Relaxed structures: Pnma BaCO3(001) on P63mc ZnO(10-10)

1 cell of BaCO3(001) on 2 of ZnO(10-10), with [010] along [0001]; the film is strained by +3.1% and −2.3% in the plane and +0.1% along its normal. The learned potential PET-MAD placed the film on the substrate, for up to three pairs of terminations. DFT then relaxed up to 6 Å on each side of the interface, with the rest of the substrate held and the rest of the film rigid, and the same atoms of each slab alone.

The strained slab of Pnma BaCO3(001) alone (10 Ba, 10 C and 30 O atoms), relaxed in r2SCAN+rVV10:
50
Lattice="0 5.2019 0 -6.4641 0 0 0 0 34.56" pbc="T T F"
Ba -0.108 0.221 7.048
O -1.069 2.828 6.972
O -4.608 1.708 7.823
O -4.593 3.952 7.834
C -1.242 2.823 8.239
C -4.553 2.827 8.447
O -1.3 1.705 8.892
O -1.29 3.935 8.904
O -4.433 2.82 9.745
Ba -3.41 0.228 9.859
Ba -0.219 2.809 11.303
O -5.645 0.182 11.456
O -2.134 1.273 12.249
O -2.579 4.297 12.226
C -5.588 0.18 12.745
C -2.355 0.181 12.887
O -5.368 1.272 13.385
O -5.805 4.295 13.409
O -2.401 0.18 14.181
Ba -3.448 2.794 14.323
Ba -0.173 0.191 15.772
O -1.218 2.811 15.913
O -4.724 1.715 16.71
O -4.268 3.891 16.687
C -1.265 2.806 17.208
C -4.494 2.807 17.351
O -1.484 1.71 17.846
O -1.043 3.893 17.873
O -4.449 2.811 18.647
Ba -3.403 0.194 18.787
Ba -0.215 2.796 20.235
O -5.633 0.179 20.376
O -2.134 1.273 21.175
O -2.579 4.297 21.151
C -5.588 0.18 21.67
C -2.355 0.181 21.812
O -5.368 1.272 22.311
O -5.805 4.295 22.334
O -2.412 0.181 23.101
Ba -3.454 2.809 23.259
Ba -0.176 0.223 24.692
O -1.188 2.82 24.811
O -4.547 1.703 25.682
O -4.527 3.927 25.669
C -1.318 2.826 26.107
C -4.477 2.818 26.335
O -1.386 1.71 26.73
O -1.356 3.951 26.721
Ba -3.331 0.216 27.509
O -4.291 2.822 27.599
